Relaxed structures from a DFT study of interstitial H in amorphous In-Ga-Zn oxide (In:Ga:Zn = 3:1:2)

They can include metastable forms and reference structures, such as a clean host or a free molecule. Learned potentials proposed many of the starting structures, and made any amorphous part.

A periodic cell (Ga12HIn36O96Zn24, charge +1), relaxed in r2SCAN:
169
Lattice="12.8724 0 0 0 12.8724 0 0 0 12.8724" pbc="T T T"
O 8.311 9.338 0.071
O 0.866 2.932 0.207
O 8.888 5.079 0.203
O 4.526 2.278 0.291
In 1.755 7.558 0.39
Zn 8.007 11.299 0.407
Zn 2.358 1.66 0.504
In 11.477 11.954 0.52
O 3.581 10.478 0.621
Ga 11.893 2.58 0.912
O 11.884 4.735 0.972
In 5.751 0.847 1.141
Ga 7.133 5.277 1.067
Zn 8.47 2.414 1.217
Ga 11.92 8.747 1.346
O 12.138 0.755 1.49
O 7.65 7.005 1.463
Ga 4.833 7.404 1.492
O 10.526 7.544 1.522
Ga 0.879 4.524 1.643
In 4.548 3.928 1.681
Zn 10.124 4.88 1.734
O 3.077 7.211 1.84
In 1.87 11.015 1.757
O 7.101 3.688 1.943
O 10.19 2.824 1.984
O 0.842 8.961 2.04
In 7.509 8.98 2.04
O 11.361 10.371 2.048
O 7.055 10.986 2.016
O 2.257 0.441 2.079
Zn 4.82 10.645 2.068
O 2.552 3.889 2.242
O 5.446 5.778 2.215
O 7.514 1.083 2.271
O 5.487 8.772 2.541
O 12.736 3.026 2.743
O 5.061 12.5 2.716
O 0.782 6.013 2.98
O 4.952 2.402 3.113
In 0.497 0.966 3.27
O 9.408 5.389 3.397
O 3.235 10.087 3.439
In 1.948 7.873 3.504
In 9.851 7.363 3.595
In 7.114 12.379 3.61
In 3.657 0.865 3.651
Ga 10.981 2.841 3.658
O 0.806 11.643 3.694
In 6.949 2.704 3.77
O 8.627 8.993 3.782
In 12.231 10.012 4.101
Zn 2.503 3.873 4.22
Zn 5.73 5.829 4.192
O 11.689 7.9 4.302
O 11.627 1.311 4.584
O 9.04 2.647 4.643
In 4.931 8.979 4.591
O 8.925 11.808 4.555
O 2.1 1.944 4.678
O 4.168 4.759 4.796
In 12.682 5.812 4.782
O 3.516 7.412 4.762
O 6.373 10.684 4.862
O 11.341 4.117 5.035
O 6.859 0.999 5.148
O 6.909 4.382 5.137
O 6.304 7.442 5.071
O 1.053 9.069 5.104
Ga 8.184 10.216 5.063
Zn 10.553 12.631 5.123
In 2.303 10.842 5.205
In 9.077 4.701 5.371
O 3.575 12.612 5.482
O 1.681 5.07 5.69
O 9.316 6.798 5.766
O 11.526 11.1 5.802
Ga 3.273 6.071 6.006
Ga 8.3 1.645 6.092
Zn 5.277 3.893 6.17
O 4.067 10.017 6.25
Zn 5.201 11.663 6.186
In 11.337 2.458 6.542
O 9.881 0.899 6.682
In 2.818 1.419 6.677
In 7.582 7.506 6.666
O 12.658 6.58 6.755
O 8.434 9.64 6.801
O 4.752 2.234 6.897
Zn 10.811 7.167 6.895
In 0.689 8.537 7.187
Zn 10.253 10.346 7.187
O 1.437 10.74 7.226
O 0.202 1.03 7.323
O 9.518 3.905 7.291
O 4.5 5.396 7.326
O 2.594 7.429 7.424
Zn 0.968 5.179 7.603
Zn 4.18 8.684 7.614
O 11.431 8.901 7.65
O 7.613 2.14 7.777
O 12.459 3.746 7.784
In 12.69 11.897 7.888
O 6.107 11.969 7.859
O 2.285 3.018 7.959
O 6.131 8.388 7.968
O 7.449 5.829 8.085
In 5.811 1.171 8.302
O 3.213 0.342 8.501
Ga 0.658 2.382 8.517
Ga 7.757 3.925 8.492
O 10.729 11.771 8.484
Zn 9.578 0.725 8.617
Zn 5.695 6.473 8.6
In 7.082 10.265 8.599
O 10.296 6.505 8.683
In 2.812 11.214 8.914
In 3.774 4.327 9.003
In 10.832 4.414 9.038
O 10.771 2.144 9.226
O 3.53 9.302 9.339
O 5.994 3.745 9.391
O 1.846 5.323 9.389
O 0.489 8.254 9.444
In 2.462 7.356 9.66
In 11.117 8.205 9.675
O 8.786 9.686 9.698
Zn 8.653 6.341 9.788
O 0.897 11.399 9.805
O 8.49 12.727 9.92
O 8.877 4.326 9.974
O 4.396 6.35 10.002
Zn 3.278 1.341 10.248
O 5.365 1.127 10.33
O 0.552 2.105 10.307
In 10.031 11.34 10.487
O 12.209 4.668 10.632
O 6.083 10.236 10.585
Ga 11.61 1.744 10.803
O 3.382 3.269 10.765
O 3.758 11.549 10.878
Zn 5.673 12.146 10.912
O 11.333 9.823 10.965
O 7.508 7.133 11.09
In 0.524 9.707 11.15
In 1.326 3.989 11.199
Zn 7.535 9.099 11.168
O 10.39 6.951 11.272
O 11.754 12.837 11.278
In 5.671 3.035 11.403
Zn 0.814 12.654 11.368
Zn 5.67 6.463 11.482
O 2.321 8.529 11.535
H 3.233 12.21 11.478
Zn 8.198 0.647 11.614
In 4.193 9.589 11.617
O 2.471 0.539 11.814
Zn 9.192 3.662 11.755
O 7.71 2.386 12.221
O 10.784 2.552 12.217
In 12.005 6.001 12.197
O 9.546 12.092 12.521
O 6.64 12.563 12.527
O 5.807 4.839 12.596
O 5.08 7.932 12.623
O 12.664 8.046 12.63
O 1.296 5.573 12.741
In 9.053 7.302 12.786
O 0.558 11.125 12.854

A periodic cell (Ga12HIn36O96Zn24, charge +1), relaxed in HSE06:
169
Lattice="12.8724 0 0 0 12.8724 0 0 0 12.8724" pbc="T T T"
O 8.285 9.323 0.075
O 0.864 2.942 0.208
O 8.889 5.079 0.211
O 4.574 2.279 0.297
In 1.753 7.556 0.375
Zn 8.017 11.284 0.409
Zn 2.328 1.642 0.502
In 11.485 11.959 0.523
O 3.573 10.491 0.626
Ga 11.897 2.583 0.923
O 11.893 4.75 0.987
In 5.774 0.833 1.122
Ga 7.126 5.271 1.054
Zn 8.468 2.428 1.233
O 7.623 7.003 1.439
Ga 11.921 8.747 1.355
O 12.138 0.755 1.493
Ga 4.818 7.397 1.492
O 10.506 7.571 1.525
Ga 0.886 4.524 1.642
In 4.553 3.909 1.69
Zn 10.122 4.885 1.741
O 3.059 7.236 1.833
In 1.864 10.995 1.763
O 10.197 2.832 1.993
O 7.106 3.702 1.964
O 0.845 8.954 2.038
In 7.492 8.97 2.038
O 11.384 10.378 2.048
O 7.061 10.98 2.022
O 2.25 0.446 2.091
Zn 4.813 10.652 2.079
O 2.561 3.903 2.24
O 5.423 5.767 2.205
O 7.506 1.088 2.27
O 5.479 8.764 2.537
O 12.742 3.014 2.741
O 5.072 12.522 2.7
O 0.786 6.002 3.002
O 4.941 2.419 3.146
In 0.495 0.959 3.27
O 9.454 5.414 3.42
O 3.242 10.111 3.438
In 1.926 7.858 3.5
In 3.66 0.863 3.642
In 9.867 7.384 3.602
In 7.122 12.381 3.603
Ga 10.99 2.835 3.661
O 0.813 11.639 3.688
In 6.943 2.701 3.772
O 8.592 8.964 3.782
In 12.238 10.019 4.101
Zn 2.516 3.864 4.222
Zn 5.731 5.815 4.187
O 11.702 7.92 4.275
O 8.921 11.793 4.534
O 11.63 1.306 4.581
O 9.047 2.668 4.64
In 4.915 8.968 4.578
O 2.117 1.934 4.688
O 4.167 4.768 4.813
In 12.689 5.788 4.788
O 3.487 7.419 4.761
O 6.367 10.685 4.845
O 11.361 4.106 5.033
Ga 8.172 10.211 5.049
O 6.896 1.008 5.134
O 6.912 4.371 5.137
O 6.273 7.436 5.084
O 1.057 9.078 5.098
Zn 10.539 12.628 5.132
In 2.306 10.84 5.201
In 9.078 4.708 5.368
O 3.572 12.61 5.469
O 1.683 5.067 5.698
O 9.308 6.799 5.78
O 11.51 11.085 5.786
Ga 3.268 6.07 6.003
Ga 8.31 1.686 6.095
Zn 5.27 3.891 6.181
O 4.065 10.011 6.228
Zn 5.199 11.652 6.174
In 11.343 2.466 6.534
O 9.88 0.923 6.679
In 2.852 1.416 6.678
O 12.656 6.582 6.732
In 7.57 7.514 6.651
O 8.426 9.634 6.784
O 4.774 2.21 6.901
Zn 10.805 7.148 6.914
In 0.686 8.533 7.168
Zn 10.259 10.319 7.189
O 1.423 10.741 7.222
O 0.154 1.028 7.344
O 9.535 3.908 7.278
O 4.482 5.387 7.338
O 2.582 7.434 7.422
Zn 0.962 5.183 7.605
Zn 4.165 8.698 7.609
O 11.441 8.88 7.66
O 7.596 2.184 7.759
O 12.462 3.74 7.785
In 12.693 11.896 7.892
O 6.106 11.967 7.854
O 2.297 2.995 7.966
O 6.122 8.39 7.954
O 7.458 5.843 8.082
In 5.845 1.165 8.296
O 3.167 0.325 8.497
Ga 0.662 2.376 8.511
Ga 7.756 3.945 8.502
O 10.743 11.755 8.479
Zn 9.639 0.714 8.618
Zn 5.695 6.466 8.588
In 7.048 10.256 8.598
O 10.326 6.487 8.707
In 2.788 11.213 8.923
In 3.765 4.343 9.023
In 10.841 4.394 9.044
O 10.78 2.156 9.253
O 3.509 9.314 9.329
O 5.998 3.775 9.414
O 1.85 5.333 9.389
O 0.503 8.248 9.442
In 2.467 7.366 9.65
In 11.184 8.156 9.68
O 8.733 9.729 9.698
Zn 8.668 6.338 9.795
O 0.886 11.385 9.808
O 8.536 12.751 9.925
O 8.89 4.326 9.968
O 4.393 6.366 9.994
Zn 3.276 1.349 10.236
O 5.37 1.133 10.306
O 0.553 2.127 10.303
In 10.023 11.319 10.476
O 12.218 4.69 10.634
O 6.048 10.226 10.588
Ga 11.626 1.75 10.819
O 3.374 3.279 10.765
O 11.336 9.807 10.916
O 3.746 11.55 10.882
Zn 5.658 12.145 10.915
O 7.513 7.133 11.09
In 1.321 3.996 11.2
Zn 7.514 9.097 11.164
In 0.514 9.706 11.155
O 10.401 6.959 11.295
O 11.763 12.848 11.292
In 5.682 3.036 11.402
Zn 0.816 12.639 11.37
Zn 5.666 6.468 11.484
O 2.309 8.538 11.53
H 3.226 12.213 11.471
Zn 8.22 0.641 11.622
In 4.175 9.596 11.631
O 2.468 0.544 11.806
Zn 9.194 3.663 11.755
O 7.722 2.383 12.225
O 10.802 2.567 12.226
In 12.004 5.995 12.211
O 9.568 12.057 12.519
O 6.654 12.556 12.516
O 5.817 4.835 12.585
O 5.043 7.927 12.621
O 12.664 8.042 12.64
O 1.293 5.576 12.742
In 9.046 7.303 12.789
O 0.552 11.116 12.857

A periodic cell (Ga12In36O96Zn24), relaxed in r2SCAN:
168
Lattice="12.8724 0 0 0 12.8724 0 0 0 12.8724" pbc="T T T"
O 8.31 9.363 0.052
O 0.665 3.027 0.15
O 8.887 5.108 0.227
O 4.628 2.234 0.26
Zn 8.077 11.321 0.424
In 2.482 11.947 0.359
In 1.721 7.588 0.459
In 11.556 11.883 0.458
O 3.851 10.491 0.555
Zn 2.358 2.075 0.659
Ga 11.858 2.447 0.936
O 11.891 5.018 1.107
Ga 7.147 5.29 1.091
In 5.803 0.809 1.185
Zn 8.488 2.407 1.206
O 7.488 7.074 1.335
Ga 11.887 8.67 1.379
O 12.147 0.663 1.505
Ga 4.934 7.435 1.471
In 4.649 3.908 1.641
Ga 0.837 4.507 1.579
O 10.38 7.627 1.571
Zn 10.123 4.917 1.771
O 3.158 7.293 1.833
O 2.597 3.679 1.922
O 7.103 3.678 1.923
O 2.321 0.53 1.988
O 10.204 2.852 1.99
O 11.489 10.364 2.039
In 7.567 9.019 2.062
O 7.291 11.036 2.095
O 5.443 5.771 2.233
O 0.69 8.538 2.186
O 7.562 1.088 2.299
Zn 4.626 10.565 2.278
O 5.551 8.791 2.577
O 12.742 2.939 2.682
O 5.063 12.435 2.729
O 5.006 2.341 3.049
O 1.131 5.552 3.183
In 0.525 0.87 3.302
O 9.235 5.424 3.364
In 2.175 8.027 3.542
In 3.669 0.87 3.64
Ga 11.044 2.85 3.644
In 7.146 12.381 3.649
In 9.864 7.346 3.667
O 3.361 9.915 3.659
In 6.97 2.706 3.766
O 8.667 8.994 3.826
Zn 2.362 4 4.056
In 12.382 10.028 4.056
O 0.802 11.782 4.075
Zn 5.642 5.834 4.215
O 11.728 7.784 4.361
O 11.623 1.333 4.599
O 2.121 1.991 4.611
O 9.02 2.644 4.663
O 4.098 4.686 4.746
In 5.03 8.954 4.71
O 8.935 11.845 4.665
In 12.753 5.86 4.81
O 3.626 7.338 4.843
O 6.409 10.682 4.9
O 11.328 4.165 4.982
O 6.865 4.368 5.13
O 6.381 7.399 5.078
O 1.095 9.048 5.137
Ga 8.221 10.223 5.091
O 6.827 1.001 5.157
Zn 10.611 12.62 5.152
In 9.037 4.699 5.347
In 2.348 10.869 5.266
O 3.621 12.651 5.492
O 1.669 5.045 5.818
O 9.328 6.776 5.797
O 11.522 11.039 5.808
Ga 8.28 1.62 6.098
Zn 5.232 3.845 6.118
Ga 3.249 6.006 6.052
Zn 5.235 11.698 6.202
O 4.124 10.052 6.351
In 11.283 2.507 6.514
O 9.88 0.912 6.684
In 2.806 1.438 6.663
In 7.605 7.488 6.708
O 12.665 6.58 6.818
O 8.435 9.614 6.826
Zn 10.835 7.176 6.899
O 4.728 2.244 6.955
In 0.711 8.524 7.223
Zn 10.246 10.331 7.197
O 0.195 1.014 7.285
O 9.513 3.914 7.271
O 4.49 5.326 7.331
O 1.479 10.691 7.262
O 2.607 7.405 7.473
Zn 0.945 5.162 7.66
Zn 4.173 8.664 7.65
O 11.439 8.905 7.68
O 7.592 2.135 7.777
O 12.422 3.728 7.793
In 12.683 11.859 7.768
O 6.18 11.999 7.843
O 2.242 3.009 7.955
O 6.137 8.363 7.987
O 7.417 5.792 8.084
In 5.787 1.158 8.343
O 3.234 0.362 8.537
Ga 0.625 2.347 8.491
Ga 7.734 3.904 8.492
O 10.732 11.779 8.457
Zn 9.58 0.714 8.603
Zn 5.657 6.442 8.582
In 7.101 10.278 8.597
O 10.255 6.526 8.682
In 3.763 4.242 9.01
In 10.797 4.44 9.025
In 2.829 11.227 8.97
O 10.685 2.19 9.241
O 5.981 3.697 9.408
O 1.838 5.289 9.425
O 3.509 9.263 9.369
O 0.481 8.229 9.465
In 2.453 7.32 9.709
In 11.05 8.242 9.691
O 8.816 9.67 9.694
O 0.848 11.447 9.718
Zn 8.615 6.346 9.769
O 8.488 12.713 9.897
O 8.844 4.337 9.975
O 4.385 6.295 10.005
O 0.482 2.07 10.284
O 5.381 1.09 10.378
Zn 3.334 1.179 10.418
O 6.096 10.251 10.537
In 10.048 11.367 10.47
O 12.162 4.657 10.636
Ga 11.515 1.807 10.809
O 3.338 3.196 10.777
O 3.629 11.558 10.945
O 11.34 9.856 10.971
Zn 5.529 12.1 11.028
O 7.489 7.147 11.063
In 0.536 9.71 11.084
Zn 0.743 12.853 11.06
O 11.685 0.021 11.232
In 1.297 3.989 11.162
Zn 7.531 9.118 11.165
O 10.373 6.961 11.276
In 5.702 3.012 11.415
Zn 5.668 6.442 11.479
In 4.222 9.549 11.504
Zn 8.154 0.623 11.578
O 2.311 8.527 11.576
Zn 9.161 3.703 11.764
O 2.255 0.761 12.015
O 7.734 2.372 12.214
In 12.016 6.033 12.182
O 10.738 2.585 12.264
O 9.598 12.088 12.51
O 6.656 12.534 12.54
O 5.827 4.826 12.602
O 5.081 7.926 12.579
O 12.63 8.085 12.618
O 0.623 11.19 12.636
O 1.302 5.602 12.712
In 9.017 7.32 12.771

A periodic cell (Ga12In36O96Zn24), relaxed in HSE06:
168
Lattice="12.8724 0 0 0 12.8724 0 0 0 12.8724" pbc="T T T"
O 0.642 3.012 0.125
O 8.295 9.347 0.052
O 8.884 5.112 0.231
O 4.684 2.225 0.259
In 1.723 7.549 0.446
Zn 8.097 11.307 0.423
In 2.474 11.943 0.374
In 11.58 11.868 0.496
O 3.851 10.51 0.561
Zn 2.334 2.062 0.663
Ga 11.86 2.42 0.926
O 11.889 5.014 1.111
Ga 7.144 5.29 1.098
In 5.831 0.8 1.181
Zn 8.497 2.426 1.234
O 7.465 7.079 1.312
Ga 11.906 8.638 1.401
O 12.14 0.648 1.541
Ga 0.844 4.492 1.55
Ga 4.94 7.431 1.462
In 4.655 3.896 1.629
O 10.374 7.63 1.571
Zn 10.116 4.934 1.778
O 3.165 7.313 1.821
O 2.612 3.674 1.856
O 7.116 3.688 1.948
O 2.326 0.514 1.996
O 10.23 2.865 2.008
In 7.558 9.015 2.056
O 11.543 10.337 2.074
O 7.29 11.031 2.092
O 5.432 5.763 2.221
O 0.712 8.451 2.16
O 7.565 1.097 2.31
Zn 4.655 10.584 2.272
O 5.55 8.789 2.574
O 12.793 2.904 2.653
O 5.082 12.461 2.724
O 4.994 2.363 3.062
O 1.116 5.472 3.173
In 0.548 0.862 3.328
O 9.188 5.472 3.347
In 2.217 8.113 3.513
In 3.681 0.876 3.647
Ga 11.153 2.892 3.604
In 7.175 12.379 3.64
In 9.865 7.362 3.668
O 3.378 9.953 3.662
In 6.949 2.695 3.776
O 8.649 8.985 3.817
Zn 2.34 3.996 4.05
In 12.364 10.062 4.095
O 0.8 11.791 4.105
Zn 5.621 5.832 4.205
O 11.728 7.792 4.339
O 2.119 1.979 4.59
O 8.959 11.837 4.638
O 11.618 1.402 4.651
O 8.96 2.678 4.745
O 4.062 4.717 4.743
In 5.04 8.96 4.704
In 12.772 5.901 4.78
O 3.6 7.376 4.845
O 11.306 4.244 4.893
O 6.425 10.682 4.88
O 6.814 0.976 5.149
O 6.807 4.367 5.116
O 6.355 7.396 5.095
O 1.087 9.07 5.118
Ga 8.234 10.228 5.081
Zn 10.596 12.664 5.201
In 8.943 4.743 5.307
In 2.355 10.874 5.282
O 3.606 12.647 5.485
O 1.655 5.072 5.809
O 9.303 6.788 5.804
O 11.515 11.062 5.824
Ga 3.234 6.024 6.04
Ga 8.2 1.648 6.147
Zn 5.158 3.832 6.108
Zn 5.248 11.704 6.173
O 4.145 10.055 6.33
In 11.07 2.676 6.426
O 9.828 0.957 6.703
In 2.739 1.392 6.688
In 7.588 7.513 6.705
O 12.659 6.57 6.8
O 8.443 9.619 6.813
O 4.675 2.207 6.913
Zn 10.825 7.144 6.908
O 9.52 3.971 7.234
In 0.719 8.499 7.205
Zn 10.261 10.314 7.231
O 0.551 0.851 7.328
O 4.452 5.321 7.337
O 1.511 10.635 7.283
O 2.605 7.421 7.473
Zn 0.928 5.107 7.638
O 12.381 3.647 7.733
Zn 4.157 8.697 7.652
O 11.454 8.878 7.679
O 7.476 2.211 7.775
In 12.735 11.807 7.785
O 6.21 12 7.817
O 2.224 3.024 7.961
O 6.132 8.374 7.982
O 7.406 5.806 8.085
In 5.689 1.119 8.319
Ga 0.607 2.305 8.45
Ga 7.637 3.933 8.542
O 10.793 11.777 8.467
O 3.37 0.337 8.56
Zn 9.663 0.678 8.613
Zn 5.63 6.44 8.563
In 7.08 10.281 8.597
O 10.287 6.498 8.702
In 3.72 4.262 9.028
In 10.784 4.406 9.028
In 2.852 11.235 9.002
O 10.687 2.195 9.265
O 1.81 5.302 9.421
O 3.509 9.273 9.382
O 5.928 3.778 9.466
O 0.498 8.218 9.467
In 2.455 7.325 9.701
In 11.146 8.172 9.69
O 8.779 9.722 9.686
O 0.885 11.423 9.742
Zn 8.63 6.345 9.768
O 8.565 12.727 9.924
O 8.829 4.327 9.961
O 4.368 6.315 10.001
O 0.468 2.068 10.254
O 5.423 1.112 10.38
Zn 3.366 1.192 10.451
O 6.08 10.251 10.539
In 10.067 11.34 10.484
O 12.146 4.657 10.628
Ga 11.524 1.8 10.822
O 3.302 3.202 10.78
O 11.367 9.826 10.903
O 3.646 11.557 10.967
Zn 5.54 12.105 11.04
In 1.272 3.976 11.138
O 7.497 7.147 11.056
In 0.547 9.701 11.101
Zn 0.746 12.846 11.062
Zn 7.526 9.118 11.152
O 11.701 0.022 11.254
O 10.379 6.959 11.289
In 5.727 3.016 11.43
Zn 5.666 6.443 11.476
In 4.215 9.552 11.518
Zn 8.161 0.635 11.572
O 2.307 8.519 11.581
Zn 9.161 3.71 11.763
O 2.259 0.746 12.024
O 7.751 2.377 12.228
In 12.006 6.017 12.191
O 10.735 2.573 12.27
O 9.656 12.018 12.534
O 6.688 12.537 12.542
O 5.834 4.825 12.606
O 5.071 7.927 12.571
O 12.627 8.066 12.619
O 1.285 5.581 12.698
O 0.624 11.176 12.654
In 9.012 7.321 12.769

A periodic cell (Ga12HIn36O96Zn24, charge +1), relaxed in r2SCAN:
169
Lattice="12.8724 0 0 0 12.8724 0 0 0 12.8724" pbc="T T T"
O 8.303 9.349 0.073
O 0.849 2.923 0.194
O 8.871 5.083 0.21
O 4.492 2.278 0.304
In 1.742 7.558 0.402
Zn 7.97 11.31 0.391
In 11.445 11.957 0.531
Zn 2.382 1.755 0.592
O 3.549 10.498 0.652
Ga 11.877 2.582 0.919
O 11.872 4.744 0.977
Ga 7.118 5.287 1.07
In 5.737 0.855 1.157
Zn 8.456 2.421 1.213
O 7.618 7.022 1.448
Ga 11.902 8.742 1.362
O 12.116 0.758 1.5
Ga 4.829 7.423 1.486
O 10.501 7.545 1.532
Ga 0.864 4.535 1.648
In 4.551 3.942 1.694
Zn 10.112 4.893 1.74
O 3.074 7.217 1.844
In 1.84 11.018 1.773
O 7.07 3.691 1.936
O 10.173 2.835 1.988
In 7.504 8.997 2.043
O 7.043 11.001 2.015
O 2.247 0.458 2.089
O 0.826 8.965 2.052
O 11.351 10.373 2.057
Zn 4.8 10.65 2.086
O 2.538 3.849 2.219
O 5.434 5.795 2.221
O 7.507 1.091 2.274
O 5.482 8.784 2.546
O 12.725 3.03 2.739
O 5.05 12.502 2.731
O 0.797 6.01 2.983
O 4.945 2.398 3.111
In 0.483 0.969 3.277
O 9.368 5.399 3.394
In 1.961 7.899 3.511
O 3.217 10.068 3.461
In 9.833 7.367 3.608
In 7.109 12.385 3.615
In 3.648 0.866 3.667
Ga 10.967 2.849 3.66
O 0.8 11.647 3.7
In 6.943 2.711 3.771
O 8.621 9.007 3.785
In 12.224 10.012 4.11
Zn 2.486 3.874 4.213
Zn 5.713 5.836 4.201
O 11.683 7.896 4.291
O 11.617 1.323 4.588
O 9.034 2.657 4.644
In 4.933 8.978 4.599
O 8.92 11.817 4.562
O 2.086 1.948 4.683
O 4.154 4.751 4.791
In 12.679 5.829 4.781
O 3.521 7.405 4.768
O 6.368 10.692 4.864
O 11.331 4.134 5.026
O 6.894 4.383 5.141
O 6.31 7.446 5.071
O 1.04 9.069 5.119
Ga 8.177 10.226 5.071
Zn 10.548 12.638 5.131
O 6.854 1.01 5.15
In 2.297 10.837 5.23
In 9.063 4.711 5.373
O 3.561 12.612 5.492
O 1.669 5.067 5.689
O 9.309 6.807 5.772
O 11.522 11.106 5.807
Ga 3.258 6.067 6.011
Ga 8.294 1.656 6.094
Zn 5.261 3.886 6.17
Zn 5.191 11.663 6.192
O 4.068 10.013 6.253
In 11.325 2.477 6.542
O 9.874 0.91 6.685
In 2.8 1.423 6.683
In 7.576 7.518 6.676
O 12.647 6.583 6.759
O 8.425 9.65 6.809
O 4.738 2.23 6.909
Zn 10.803 7.168 6.907
In 0.68 8.539 7.208
Zn 10.245 10.356 7.195
O 0.186 1.036 7.322
O 9.522 3.913 7.287
O 4.49 5.392 7.325
O 1.441 10.733 7.252
O 2.577 7.416 7.426
Zn 0.959 5.182 7.606
Zn 4.163 8.683 7.619
O 11.418 8.906 7.655
O 7.601 2.165 7.771
O 12.452 3.75 7.793
In 12.692 11.898 7.888
O 6.111 11.981 7.85
O 2.27 3.025 7.97
O 6.122 8.392 7.973
O 7.435 5.833 8.087
In 5.82 1.173 8.304
O 3.155 0.346 8.501
Ga 0.643 2.379 8.524
Ga 7.737 3.937 8.499
O 10.729 11.776 8.492
Zn 9.594 0.722 8.618
Zn 5.679 6.481 8.601
In 7.073 10.278 8.617
O 10.278 6.514 8.691
In 3.763 4.332 9.01
In 10.818 4.424 9.038
In 2.812 11.213 8.982
O 10.765 2.155 9.231
O 3.506 9.268 9.341
O 5.979 3.755 9.399
O 1.831 5.323 9.4
O 0.465 8.25 9.458
In 2.447 7.357 9.673
In 11.078 8.229 9.682
O 8.793 9.677 9.7
Zn 8.634 6.346 9.793
O 0.863 11.4 9.815
O 8.482 12.732 9.905
O 8.863 4.331 9.975
O 4.381 6.336 10.005
Zn 3.275 1.351 10.198
O 5.343 1.146 10.326
O 0.55 2.08 10.317
In 10.016 11.347 10.496
O 12.193 4.657 10.64
O 6.09 10.248 10.581
Ga 11.594 1.761 10.813
O 3.359 3.255 10.768
O 3.709 11.565 10.888
Zn 5.568 12.146 10.939
O 11.316 9.832 10.991
O 7.491 7.136 11.097
In 1.311 3.991 11.197
Zn 7.516 9.102 11.173
In 0.506 9.7 11.162
O 10.377 6.954 11.277
O 11.717 12.854 11.291
In 5.651 3.045 11.409
Zn 0.762 12.638 11.358
Zn 5.645 6.484 11.49
Zn 8.143 0.649 11.588
O 2.298 8.534 11.55
In 4.154 9.641 11.617
O 2.441 0.568 11.847
Zn 9.172 3.668 11.758
H 3.012 12.592 11.763
O 7.687 2.391 12.219
O 10.767 2.567 12.226
In 11.993 6.004 12.197
O 9.518 12.101 12.522
O 6.599 12.577 12.521
O 5.781 4.848 12.603
O 5.05 7.964 12.616
O 12.648 8.043 12.649
O 1.285 5.571 12.747
In 9.038 7.31 12.788
O 0.54 11.15 12.856
